Relaxed surfaces of Sc3S4 (C2/m)

Miller indices refer to the conventional cell with roughly a = 12.2 Å, b = 3.7 Å, c = 6.3 Å, beta = 100.0°. A slab's termination, or an adsorbate's site, needn't be the most stable one. Unless it was free, the lattice is the bulk crystal's, which may come from another functional.

A (001) slab (8 S and 6 Sc atoms), relaxed in r2SCAN:
14
Lattice="3.6796 0 0 1.8398 6.1075 0 0 0 25.7617" pbc="T T F"
S 1.84 1.829 7.474
Sc 3.68 3.27 8.313
S 1.84 5.023 8.935
Sc 1.84 0.599 9.714
S 3.68 2.251 10.588
Sc 1.84 3.948 11.395
S 3.68 5.611 12.02
S 1.84 3.016 13.741
Sc 3.68 4.679 14.367
S 3.68 0.268 15.174
Sc 1.84 1.92 16.048
S 3.68 3.604 16.826
Sc 1.84 5.357 17.449
S 1.84 0.691 18.287

A (31-1) slab (16 S and 12 Sc atoms), relaxed in r2SCAN:
28
Lattice="7.3837 0 0 3.5912 7.3063 0 0 0 22.8761" pbc="T T F"
S 7.202 0.127 7.098
S 3.721 0.032 7.494
S 3.513 3.583 7.476
S 7.415 3.62 7.504
Sc 5.501 1.889 7.638
Sc 1.744 1.693 7.711
Sc 9.174 5.554 7.669
Sc 3.681 0.007 10.125
S 5.472 1.866 10.101
Sc 7.327 3.627 10.132
Sc 3.685 3.713 10.12
S 9.174 5.503 10.14
S 1.82 1.815 10.173
S 5.526 5.458 10.181
S 3.729 0.013 12.703
S 7.351 3.632 12.736
S 3.615 3.677 12.695
Sc 9.198 5.507 12.745
Sc 1.869 1.821 12.751
Sc 5.456 5.422 12.756
S 3.67 7.268 12.775
Sc 3.806 0.135 15.165
Sc 7.351 3.58 15.207
Sc 3.64 7.246 15.238
S 1.829 1.796 15.382
S 9.109 5.514 15.372
S 5.628 5.551 15.4
S 5.732 1.701 15.778

A (201) slab (16 S and 12 Sc atoms), relaxed in r2SCAN:
28
Lattice="3.6796 0 0 1.8398 9.6781 0 0 0 29.7472" pbc="T T F"
S 1.84 7.94 7.461
S 1.84 4.498 8.143
Sc 3.68 6.396 8.154
Sc 3.68 2.949 9.075
S 1.84 1.14 9.344
Sc 1.84 8.984 9.761
S 3.68 7.29 10.435
S 3.68 3.551 11.423
Sc 1.84 1.809 11.975
S 3.68 0.004 12.324
Sc 3.68 7.931 12.929
S 1.84 6.148 13.387
Sc 3.68 4.348 13.851
S 1.84 2.619 14.368
S 3.68 8.579 15.38
Sc 1.84 6.85 15.897
S 3.68 5.05 16.361
Sc 1.84 3.267 16.818
S 3.68 1.517 17.424
Sc 3.68 9.39 17.772
S 1.84 7.648 18.325
S 1.84 3.909 19.312
Sc 3.68 2.215 19.986
S 1.84 0.38 20.403
Sc 1.84 8.249 20.672
Sc 1.84 4.802 21.593
S 3.68 6.7 21.604
S 3.68 3.258 22.286

A (101) slab (16 S and 12 Sc atoms), relaxed in r2SCAN:
28
Lattice="3.6796 0 0 0 14.8646 0 0 0 22.7703" pbc="T T F"
S 1.84 13.001 7.198
S 1.84 9.454 7.408
S 1.84 1.616 7.495
S 1.84 5.919 7.467
Sc 0 7.584 7.643
Sc 0 11.268 7.706
Sc 0 14.813 7.745
Sc 1.84 2 9.971
Sc 1.84 5.707 9.986
S 0 3.85 10.104
S 0 7.57 10.127
Sc 1.84 9.447 10.14
S 0 11.256 10.116
S 0 0.194 10.19
S 1.84 5.646 12.58
Sc 0 11.257 12.63
S 1.84 13.134 12.643
S 1.84 1.989 12.666
S 1.84 9.448 12.655
Sc 0 0.133 12.784
Sc 0 3.839 12.8
Sc 1.84 5.891 15.025
Sc 1.84 9.436 15.064
Sc 1.84 13.12 15.127
S 0 4.223 15.275
S 0 14.784 15.303
S 0 11.25 15.362
S 0 7.703 15.572
